Relaxed surfaces of IrCu17P9 (I-4m2)

Miller indices refer to the conventional cell with roughly a = 11.6 Å, c = 5.5 Å. A slab's termination, or an adsorbate's site, needn't be the most stable one. Unless it was free, the lattice is the bulk crystal's, which may come from another functional.

A (301) slab (51 Cu, 3 Ir and 27 P atoms), relaxed in r2SCAN with the first 27 atoms held:
81
Lattice="11.5795 0 0 5.7987 10.023 0 0 0 22.2254" pbc="T T F"
Cu 3.851 2.221 10.343
Cu 7.729 2.242 10.312
Cu 11.579 2.245 10.337
Cu 13.512 5.549 10.311
Cu 5.811 5.567 10.312
Cu 9.634 5.556 10.327
Cu 7.742 8.899 10.337
Cu 11.57 8.917 10.311
Cu 15.445 8.908 10.324
P 0.001 0 11.086
P 5.79 3.339 11.111
P 9.651 3.339 11.112
P 13.508 3.34 11.111
P 7.723 6.681 11.112
P 11.604 6.693 11.116
P 15.42 6.689 11.122
P 9.656 10.02 11.111
P 13.512 9.998 11.122
Cu 1.917 1.106 11.915
Cu 5.797 1.124 11.889
Cu 9.647 1.121 11.906
Cu 7.704 4.443 11.905
Cu 11.579 4.443 11.892
Cu 3.876 4.454 11.889
Cu 5.801 7.788 11.906
Cu 9.644 7.798 11.892
Ir 13.512 7.793 11.899
Cu 5.784 1.134 7.546
Cu 3.878 4.438 7.546
Cu 1.968 1.135 7.583
Cu 9.62 1.13 7.592
Cu 7.709 4.446 7.646
Cu 11.592 4.463 7.645
Cu 5.796 7.761 7.592
Cu 9.668 7.799 7.645
Cu 13.511 7.793 7.607
P 3.861 2.227 7.927
P 7.721 2.211 7.897
P 5.78 5.576 7.897
P 9.663 5.573 7.919
P 13.526 5.577 7.881
P 11.601 8.915 7.881
P 11.585 2.227 8.015
P 7.729 8.912 8.015
P 15.439 8.905 7.992
Ir -0.001 0 8.748
Cu 3.901 0.017 8.753
Cu 7.673 0.02 8.769
Cu 5.778 3.332 8.768
Cu 1.968 3.368 8.753
Cu 9.64 3.359 8.755
Cu 3.86 6.632 8.769
Cu 7.735 6.662 8.755
Cu 11.578 6.678 8.81
Cu 5.765 3.325 13.45
Cu 9.637 3.326 13.445
Cu 7.705 6.676 13.445
Cu 17.365 10.015 13.445
Cu 3.847 0.021 13.45
Cu 7.708 0.025 13.481
Cu 1.944 3.319 13.45
Cu 3.881 6.659 13.481
Cu 11.559 6.667 13.452
P 13.519 7.797 14.25
P 1.905 1.099 14.339
P 5.779 1.101 14.315
P 9.649 1.097 14.304
P 3.847 4.451 14.315
P 7.772 4.482 14.293
P 11.516 4.47 14.294
P 9.636 7.73 14.294
P 5.781 7.803 14.304
Cu 3.852 2.222 14.644
Cu 7.707 2.245 14.585
Cu 11.57 2.238 14.593
Cu 5.803 5.547 14.585
Cu 13.483 5.549 14.58
Cu 7.731 8.894 14.593
Cu 11.555 8.892 14.58
Cu 15.441 8.906 14.628
Ir 9.647 5.564 14.924

A (301) slab (51 Cu, 3 Ir and 27 P atoms), relaxed in r2SCAN with the first 45 atoms held:
81
Lattice="11.5795 0 0 5.7987 10.023 0 0 0 22.2254" pbc="T T F"
Cu 1.968 1.135 6.333
Cu 5.784 1.134 6.296
Cu 9.62 1.13 6.342
Cu 3.878 4.438 6.296
Cu 5.796 7.761 6.342
Cu 7.709 4.446 6.396
Cu 11.592 4.463 6.395
Cu 9.668 7.799 6.395
Cu 13.511 7.793 6.357
P 7.721 2.211 6.647
P 5.78 5.576 6.647
P 13.526 5.577 6.631
P 11.601 8.915 6.631
P 3.861 2.227 6.677
P 9.663 5.573 6.669
P 15.439 8.905 6.742
P 11.585 2.227 6.765
P 7.729 8.912 6.765
Ir -0.001 0 7.498
Cu 3.901 0.017 7.503
Cu 7.673 0.02 7.519
Cu 5.778 3.332 7.518
Cu 1.968 3.368 7.503
Cu 9.64 3.359 7.505
Cu 3.86 6.632 7.519
Cu 7.735 6.662 7.505
Cu 11.578 6.678 7.56
Cu 3.851 2.221 9.093
Cu 7.729 2.242 9.062
Cu 11.579 2.245 9.087
Cu 13.512 5.549 9.061
Cu 5.811 5.567 9.062
Cu 9.634 5.556 9.077
Cu 7.742 8.899 9.087
Cu 11.57 8.917 9.061
Cu 15.445 8.908 9.074
P 0.001 0 9.836
P 5.79 3.339 9.861
P 9.651 3.339 9.862
P 13.508 3.34 9.861
P 7.723 6.681 9.862
P 11.604 6.693 9.866
P 15.42 6.689 9.872
P 9.656 10.02 9.861
P 13.512 9.998 9.872
Cu 5.785 1.134 10.75
Cu 9.64 1.134 10.74
Cu 3.878 4.44 10.75
Cu 7.683 4.431 10.721
Cu 11.593 4.428 10.706
Cu 5.809 7.776 10.74
Cu 9.639 7.818 10.706
Ir 13.509 7.791 10.668
Cu 1.941 1.119 10.782
Cu 3.854 0.023 12.214
Cu 7.708 0.025 12.237
Cu 1.95 3.325 12.214
Cu 5.763 3.324 12.217
Cu 9.639 3.333 12.205
Cu 3.882 6.659 12.237
Cu 7.712 6.674 12.205
Cu 11.556 6.665 12.21
Cu 17.365 10.015 12.2
P 13.52 7.798 13.012
P 5.783 1.101 13.144
P 9.651 1.097 13.107
P 3.849 4.454 13.144
P 7.772 4.483 13.08
P 11.52 4.471 13.081
P 9.639 7.732 13.081
P 5.782 7.805 13.107
P 1.906 1.099 13.16
Cu 13.483 5.554 13.348
Cu 11.56 8.89 13.348
Cu 3.852 2.222 13.414
Cu 7.712 2.246 13.351
Cu 11.571 2.241 13.355
Cu 5.806 5.55 13.351
Cu 7.734 8.893 13.355
Cu 15.439 8.904 13.395
Ir 9.649 5.565 13.697

A (301) slab with H2O added as an adsorbate (51 Cu, 2 H, 3 Ir, 1 O and 27 P atoms), relaxed in r2SCAN with the first 45 atoms held:
84
Lattice="-5.7808 10.023 0 -11.5795 0 0 0 0 22.2254" pbc="T T F"
Cu -9.612 1.135 6.333
Cu -5.796 1.134 6.296
Cu -1.959 1.13 6.342
Cu -7.701 4.438 6.296
Cu -5.784 7.761 6.342
Cu -3.87 4.446 6.396
Cu -11.567 4.463 6.395
Cu -13.491 7.799 6.395
Cu -9.648 7.793 6.357
P -3.858 2.211 6.647
P -9.633 5.577 6.631
P -5.799 5.576 6.647
P -11.558 8.915 6.631
P -7.719 2.227 6.677
P -13.496 5.573 6.669
P -7.72 8.905 6.742
P -11.574 2.227 6.765
P -15.43 8.912 6.765
Cu -7.678 0.017 7.503
Cu -3.907 0.02 7.519
Ir -0.001 0 7.498
Cu -5.802 3.332 7.518
Cu -9.611 3.368 7.503
Cu -1.939 3.359 7.505
Cu -7.72 6.632 7.519
Cu -3.844 6.662 7.505
Cu -11.581 6.678 7.56
Cu -11.579 2.245 9.087
Cu -7.729 2.221 9.093
Cu -3.851 2.242 9.062
Cu -9.647 5.549 9.061
Cu -13.525 5.556 9.077
Cu -5.768 5.567 9.062
Cu -15.417 8.899 9.087
Cu -11.589 8.917 9.061
Cu -7.714 8.908 9.074
P 0.001 0 9.836
P -9.651 3.34 9.861
P -5.79 3.339 9.861
P -1.929 3.339 9.862
P -11.555 6.693 9.866
P -7.739 6.689 9.872
P -3.857 6.681 9.862
P -13.503 10.02 9.861
P -9.647 9.998 9.872
Cu -5.797 1.14 10.741
Cu -1.948 1.138 10.739
Cu -11.57 4.438 10.708
Cu -3.898 4.432 10.741
Cu -13.518 7.809 10.651
Ir -9.652 7.791 10.658
Cu -5.773 7.772 10.75
Cu -9.631 1.112 10.799
Cu -7.7 4.44 10.753
Cu -0.021 0.003 12.193
Cu -9.645 3.332 12.213
Cu -5.82 3.33 12.227
Cu -1.952 3.338 12.212
Cu -11.596 6.724 12.214
Cu -7.711 6.666 12.237
Cu -3.891 6.668 12.205
Cu -13.447 9.986 12.226
Cu -9.71 10.021 12.247
P -13.518 7.753 13.006
P -9.663 7.814 12.996
P -5.806 1.072 13.137
P -1.937 1.105 13.096
P -11.646 4.48 13.093
P -7.744 4.451 13.15
P -3.825 4.481 13.13
P -5.805 7.809 13.12
P -9.687 1.106 13.176
Cu -3.884 2.234 13.319
Cu -9.685 5.565 13.325
Cu -15.428 8.903 13.319
Cu -11.598 2.247 13.37
Cu -7.733 2.206 13.357
Cu -5.793 5.553 13.356
Cu -7.735 8.913 13.369
Ir -13.509 5.601 13.643
Cu -11.588 8.9 13.737
H -12.307 7.391 15.633
O -11.802 8.213 15.758
H -12.375 8.784 16.282

A (301) slab with H2O added as an adsorbate (51 Cu, 2 H, 3 Ir, 1 O and 27 P atoms), relaxed in r2SCAN with the first 45 atoms held:
84
Lattice="-5.7808 10.023 0 -11.5795 0 0 0 0 22.2254" pbc="T T F"
Ir -13.512 5.564 6.051
Cu -7.727 2.222 6.331
Cu -7.718 8.906 6.347
Cu -11.589 2.238 6.383
Cu -3.872 2.245 6.39
Cu -9.676 5.549 6.395
Cu -5.776 5.547 6.39
Cu -15.428 8.894 6.383
Cu -11.604 8.892 6.395
P -9.674 1.099 6.637
P -5.8 1.101 6.661
P -1.93 1.097 6.671
P -11.643 4.47 6.682
P -7.732 4.451 6.661
P -3.808 4.482 6.682
P -13.523 7.73 6.682
P -9.64 7.797 6.725
P -5.798 7.803 6.671
Cu -7.733 0.021 7.525
Cu -3.872 0.025 7.494
Cu -9.635 3.319 7.525
Cu -5.815 3.325 7.526
Cu -1.942 3.326 7.53
Cu -11.6 6.667 7.523
Cu -7.698 6.659 7.494
Cu -3.874 6.676 7.53
Cu -5.794 10.015 7.531
Cu -9.662 1.106 9.061
Cu -5.783 1.124 9.087
Cu -1.933 1.121 9.069
Cu -11.579 4.443 9.083
Cu -3.876 4.443 9.071
Cu -7.704 4.454 9.087
Cu -13.515 7.798 9.083
Ir -9.647 7.793 9.076
Cu -5.778 7.788 9.069
P 0.001 0 9.889
P -9.651 3.34 9.865
P -5.79 3.339 9.864
P -1.929 3.339 9.863
P -11.555 6.693 9.86
P -7.739 6.689 9.853
P -3.857 6.681 9.863
P -13.503 10.02 9.865
P -9.647 9.998 9.853
Cu -11.571 2.249 10.658
Cu -7.735 2.218 10.693
Cu -15.409 8.903 10.658
Cu -7.701 8.915 10.673
Cu -3.857 2.271 10.784
Cu -9.651 5.548 10.77
Cu -5.747 5.546 10.786
Cu -13.529 5.553 10.752
Cu -11.594 8.913 10.777
Ir -11.559 0.013 12.235
Cu -7.725 0.033 12.238
Cu -3.906 0.028 12.214
Cu -9.624 3.324 12.243
Cu -5.814 3.326 12.225
Cu -13.506 3.359 12.232
Cu -7.714 6.629 12.214
Cu -15.419 6.668 12.228
Cu -11.579 6.673 12.176
P -11.564 2.22 12.976
P -15.432 8.92 12.975
P -7.708 8.913 12.986
P -7.741 2.215 13.05
P -13.497 5.572 13.148
P -3.859 2.207 13.169
P -9.631 5.582 13.159
P -5.803 5.576 13.174
P -11.553 8.916 13.171
Cu -3.873 4.444 13.311
Cu -11.56 4.459 13.338
Cu -13.488 7.806 13.31
Cu -5.813 1.133 13.428
Cu -1.953 1.13 13.385
Cu -7.712 4.426 13.429
Cu -9.635 7.8 13.372
Cu -5.782 7.765 13.378
Cu -9.647 1.126 13.666
O -9.458 0.931 15.835
H -9.252 0.006 16.012
H -8.657 1.417 16.06

A (301) slab with NH3 added as an adsorbate (51 Cu, 3 H, 3 Ir, 1 N and 27 P atoms), relaxed in r2SCAN with the first 45 atoms held:
85
Lattice="-5.7808 10.023 0 -11.5795 0 0 0 0 22.2254" pbc="T T F"
Cu -9.612 1.135 6.333
Cu -5.796 1.134 6.296
Cu -1.959 1.13 6.342
Cu -7.701 4.438 6.296
Cu -5.784 7.761 6.342
Cu -3.87 4.446 6.396
Cu -11.567 4.463 6.395
Cu -13.491 7.799 6.395
Cu -9.648 7.793 6.357
P -3.858 2.211 6.647
P -9.633 5.577 6.631
P -5.799 5.576 6.647
P -11.558 8.915 6.631
P -7.719 2.227 6.677
P -13.496 5.573 6.669
P -7.72 8.905 6.742
P -11.574 2.227 6.765
P -15.43 8.912 6.765
Cu -7.678 0.017 7.503
Cu -3.907 0.02 7.519
Ir -0.001 0 7.498
Cu -5.802 3.332 7.518
Cu -9.611 3.368 7.503
Cu -1.939 3.359 7.505
Cu -7.72 6.632 7.519
Cu -3.844 6.662 7.505
Cu -11.581 6.678 7.56
Cu -11.579 2.245 9.087
Cu -7.729 2.221 9.093
Cu -3.851 2.242 9.062
Cu -9.647 5.549 9.061
Cu -13.525 5.556 9.077
Cu -5.768 5.567 9.062
Cu -15.417 8.899 9.087
Cu -11.589 8.917 9.061
Cu -7.714 8.908 9.074
P 0.001 0 9.836
P -9.651 3.34 9.861
P -5.79 3.339 9.861
P -1.929 3.339 9.862
P -11.555 6.693 9.866
P -7.739 6.689 9.872
P -3.857 6.681 9.862
P -13.503 10.02 9.861
P -9.647 9.998 9.872
Cu -5.782 1.13 10.738
Cu -11.559 4.427 10.728
Cu -3.894 4.436 10.705
Cu -7.702 4.452 10.746
Cu -13.519 7.816 10.704
Ir -9.659 7.789 10.685
Cu -9.659 1.119 10.778
Cu -1.937 1.147 10.764
Cu -5.773 7.772 10.777
Cu -3.857 0.024 12.234
Cu -7.726 0.077 12.197
Cu -9.606 3.315 12.192
Cu -5.851 3.307 12.209
Cu -13.511 3.447 12.198
Cu -11.692 6.605 12.195
Cu -7.699 6.68 12.234
Cu -3.848 6.672 12.179
Cu -5.806 10.012 12.208
P -9.651 7.801 13.027
P -5.8 1.108 13.149
P -1.934 1.107 13.13
P -3.809 4.493 13.058
P -13.527 7.718 13.075
P -9.675 1.107 13.17
P -7.73 4.458 13.158
Cu -9.687 5.554 13.237
P -5.789 7.804 13.18
Cu -11.593 2.26 13.253
Cu -3.865 2.262 13.295
P -11.662 4.494 13.257
Cu -5.774 5.549 13.275
Cu -15.414 8.905 13.291
Cu -11.615 8.886 13.275
Cu -7.722 8.908 13.407
Cu -7.737 2.232 13.458
Ir -13.539 5.566 13.914
H -3.891 6.719 15.389
N -14.634 6.214 15.683
H -3.348 5.428 16.251
H -14.082 6.839 16.259

A (301) slab with NH3 added as an adsorbate (51 Cu, 3 H, 3 Ir, 1 N and 27 P atoms), relaxed in r2SCAN with the first 45 atoms held:
85
Lattice="-5.7808 10.023 0 -11.5795 0 0 0 0 22.2254" pbc="T T F"
Cu -9.612 1.135 6.333
Cu -5.796 1.134 6.296
Cu -1.959 1.13 6.342
Cu -7.701 4.438 6.296
Cu -5.784 7.761 6.342
Cu -3.87 4.446 6.396
Cu -11.567 4.463 6.395
Cu -13.491 7.799 6.395
Cu -9.648 7.793 6.357
P -3.858 2.211 6.647
P -9.633 5.577 6.631
P -5.799 5.576 6.647
P -11.558 8.915 6.631
P -7.719 2.227 6.677
P -13.496 5.573 6.669
P -7.72 8.905 6.742
P -11.574 2.227 6.765
P -15.43 8.912 6.765
Cu -7.678 0.017 7.503
Cu -3.907 0.02 7.519
Ir -0.001 0 7.498
Cu -5.802 3.332 7.518
Cu -9.611 3.368 7.503
Cu -1.939 3.359 7.505
Cu -7.72 6.632 7.519
Cu -3.844 6.662 7.505
Cu -11.581 6.678 7.56
Cu -11.579 2.245 9.087
Cu -7.729 2.221 9.093
Cu -3.851 2.242 9.062
Cu -9.647 5.549 9.061
Cu -13.525 5.556 9.077
Cu -5.768 5.567 9.062
Cu -15.417 8.899 9.087
Cu -11.589 8.917 9.061
Cu -7.714 8.908 9.074
P 0.001 0 9.836
P -9.651 3.34 9.861
P -5.79 3.339 9.861
P -1.929 3.339 9.862
P -11.555 6.693 9.866
P -7.739 6.689 9.872
P -3.857 6.681 9.862
P -13.503 10.02 9.861
P -9.647 9.998 9.872
Cu -11.573 4.431 10.667
Cu -7.695 4.433 10.728
Cu -3.895 4.428 10.735
Cu -13.511 7.809 10.707
Ir -9.652 7.791 10.66
Cu -5.773 7.767 10.745
Cu -9.641 1.133 10.805
Cu -5.793 1.134 10.76
Cu -1.945 1.135 10.755
Cu -7.73 0.007 12.21
Cu -3.869 0.009 12.234
Cu -5.812 3.317 12.226
Cu -1.948 3.319 12.206
Cu -9.654 3.43 12.224
Cu -11.542 6.626 12.214
Cu -7.761 6.614 12.242
Cu -3.869 6.664 12.207
Cu -5.785 10.003 12.192
P -11.611 4.469 13.039
P -9.637 7.755 13.002
P -1.925 1.088 13.128
P -7.758 4.462 13.123
P -3.818 4.467 13.119
P -13.516 7.72 13.091
P -5.793 7.793 13.106
P -9.672 1.08 13.186
P -5.806 1.09 13.164
Cu -11.574 2.235 13.31
Cu -7.748 2.227 13.341
Cu -3.873 2.227 13.342
Cu -5.792 5.543 13.306
Cu -11.593 8.872 13.285
Cu -7.72 8.884 13.344
Cu -15.422 8.879 13.372
Ir -13.488 5.548 13.641
Cu -9.642 5.551 13.828
N -10.146 5.705 15.814
H -11.144 5.896 15.856
H -9.983 4.84 16.317
H -9.662 6.445 16.308

A (301) slab with NH3 added as an adsorbate (51 Cu, 3 H, 3 Ir, 1 N and 27 P atoms), relaxed in r2SCAN with the first 45 atoms held:
85
Lattice="-5.7808 10.023 0 -11.5795 0 0 0 0 22.2254" pbc="T T F"
Ir -13.512 5.564 6.051
Cu -7.727 2.222 6.331
Cu -7.718 8.906 6.347
Cu -11.589 2.238 6.383
Cu -3.872 2.245 6.39
Cu -9.676 5.549 6.395
Cu -5.776 5.547 6.39
Cu -15.428 8.894 6.383
Cu -11.604 8.892 6.395
P -9.674 1.099 6.637
P -5.8 1.101 6.661
P -1.93 1.097 6.671
P -11.643 4.47 6.682
P -7.732 4.451 6.661
P -3.808 4.482 6.682
P -13.523 7.73 6.682
P -9.64 7.797 6.725
P -5.798 7.803 6.671
Cu -7.733 0.021 7.525
Cu -3.872 0.025 7.494
Cu -9.635 3.319 7.525
Cu -5.815 3.325 7.526
Cu -1.942 3.326 7.53
Cu -11.6 6.667 7.523
Cu -7.698 6.659 7.494
Cu -3.874 6.676 7.53
Cu -5.794 10.015 7.531
Cu -9.662 1.106 9.061
Cu -5.783 1.124 9.087
Cu -1.933 1.121 9.069
Cu -11.579 4.443 9.083
Cu -3.876 4.443 9.071
Cu -7.704 4.454 9.087
Cu -13.515 7.798 9.083
Ir -9.647 7.793 9.076
Cu -5.778 7.788 9.069
P 0.001 0 9.889
P -9.651 3.34 9.865
P -5.79 3.339 9.864
P -1.929 3.339 9.863
P -11.555 6.693 9.86
P -7.739 6.689 9.853
P -3.857 6.681 9.863
P -13.503 10.02 9.865
P -9.647 9.998 9.853
Cu -7.735 2.217 10.675
Cu -11.57 2.255 10.665
Cu -15.404 8.902 10.665
Cu -7.699 8.917 10.673
Cu -3.856 2.275 10.796
Cu -9.652 5.546 10.78
Cu -5.743 5.546 10.796
Cu -13.532 5.552 10.76
Cu -11.594 8.914 10.78
Ir -11.546 0.02 12.233
Cu -7.74 0.029 12.24
Cu -3.912 0.027 12.211
Cu -9.632 3.309 12.24
Cu -5.823 3.32 12.225
Cu -13.505 3.361 12.226
Cu -7.716 6.623 12.211
Cu -15.415 6.674 12.226
Cu -11.577 6.68 12.175
P -11.561 2.217 12.991
P -7.76 2.203 13.022
P -15.432 8.929 12.991
P -7.702 8.915 12.985
P -3.868 2.206 13.184
P -13.5 5.571 13.157
P -9.63 5.583 13.175
P -5.809 5.57 13.184
P -11.552 8.914 13.175
Cu -3.877 4.443 13.3
Cu -11.559 4.462 13.314
Cu -13.488 7.807 13.314
Cu -5.826 1.131 13.42
Cu -1.958 1.131 13.354
Cu -7.719 4.414 13.42
Cu -9.631 7.802 13.37
Cu -5.782 7.762 13.354
Cu -9.641 1.118 13.79
N -9.642 1.117 15.866
H -10.456 0.648 16.247
H -8.82 0.649 16.23
H -9.636 2.063 16.23

A (301) slab (51 Cu, 3 Ir and 27 P atoms), relaxed in r2SCAN with the first 45 atoms held:
81
Lattice="-5.7808 10.023 0 -11.5795 0 0 0 0 22.2254" pbc="T T F"
Cu -9.612 1.135 6.333
Cu -5.796 1.134 6.296
Cu -1.959 1.13 6.342
Cu -7.701 4.438 6.296
Cu -5.784 7.761 6.342
Cu -3.87 4.446 6.396
Cu -11.567 4.463 6.395
Cu -13.491 7.799 6.395
Cu -9.648 7.793 6.357
P -3.858 2.211 6.647
P -9.633 5.577 6.631
P -5.799 5.576 6.647
P -11.558 8.915 6.631
P -7.719 2.227 6.677
P -13.496 5.573 6.669
P -7.72 8.905 6.742
P -11.574 2.227 6.765
P -15.43 8.912 6.765
Cu -7.678 0.017 7.503
Cu -3.907 0.02 7.519
Ir -0.001 0 7.498
Cu -5.802 3.332 7.518
Cu -9.611 3.368 7.503
Cu -1.939 3.359 7.505
Cu -7.72 6.632 7.519
Cu -3.844 6.662 7.505
Cu -11.581 6.678 7.56
Cu -11.579 2.245 9.087
Cu -7.729 2.221 9.093
Cu -3.851 2.242 9.062
Cu -9.647 5.549 9.061
Cu -13.525 5.556 9.077
Cu -5.768 5.567 9.062
Cu -15.417 8.899 9.087
Cu -11.589 8.917 9.061
Cu -7.714 8.908 9.074
P 0.001 0 9.836
P -9.651 3.34 9.861
P -5.79 3.339 9.861
P -1.929 3.339 9.862
P -11.555 6.693 9.866
P -7.739 6.689 9.872
P -3.857 6.681 9.862
P -13.503 10.02 9.861
P -9.647 9.998 9.872
Cu -5.792 1.136 10.746
Cu -1.944 1.134 10.743
Cu -11.568 4.431 10.704
Cu -7.7 4.439 10.745
Cu -3.893 4.433 10.713
Cu -13.519 7.815 10.702
Ir -9.654 7.79 10.673
Cu -5.772 7.773 10.743
Cu -9.642 1.117 10.78
Cu -7.726 0.021 12.216
Cu -3.871 0.022 12.235
Cu -9.627 3.325 12.216
Cu -5.811 3.325 12.225
Cu -1.939 3.325 12.207
Cu -11.594 6.664 12.212
Cu -7.701 6.656 12.235
Cu -3.87 6.679 12.208
Cu -5.791 10.013 12.2
P -9.637 7.796 13.018
P -5.797 1.103 13.14
P -1.927 1.097 13.11
P -11.635 4.47 13.082
P -7.729 4.453 13.139
P -3.81 4.478 13.076
P -13.518 7.733 13.08
P -5.795 7.802 13.108
P -9.672 1.095 13.159
Cu -11.598 8.891 13.344
Cu -11.583 2.237 13.362
Cu -7.727 2.221 13.421
Cu -3.867 2.242 13.353
Cu -5.773 5.55 13.351
Cu -9.671 5.551 13.367
Cu -15.424 8.893 13.371
Cu -7.716 8.904 13.393
Ir -13.512 5.563 13.673
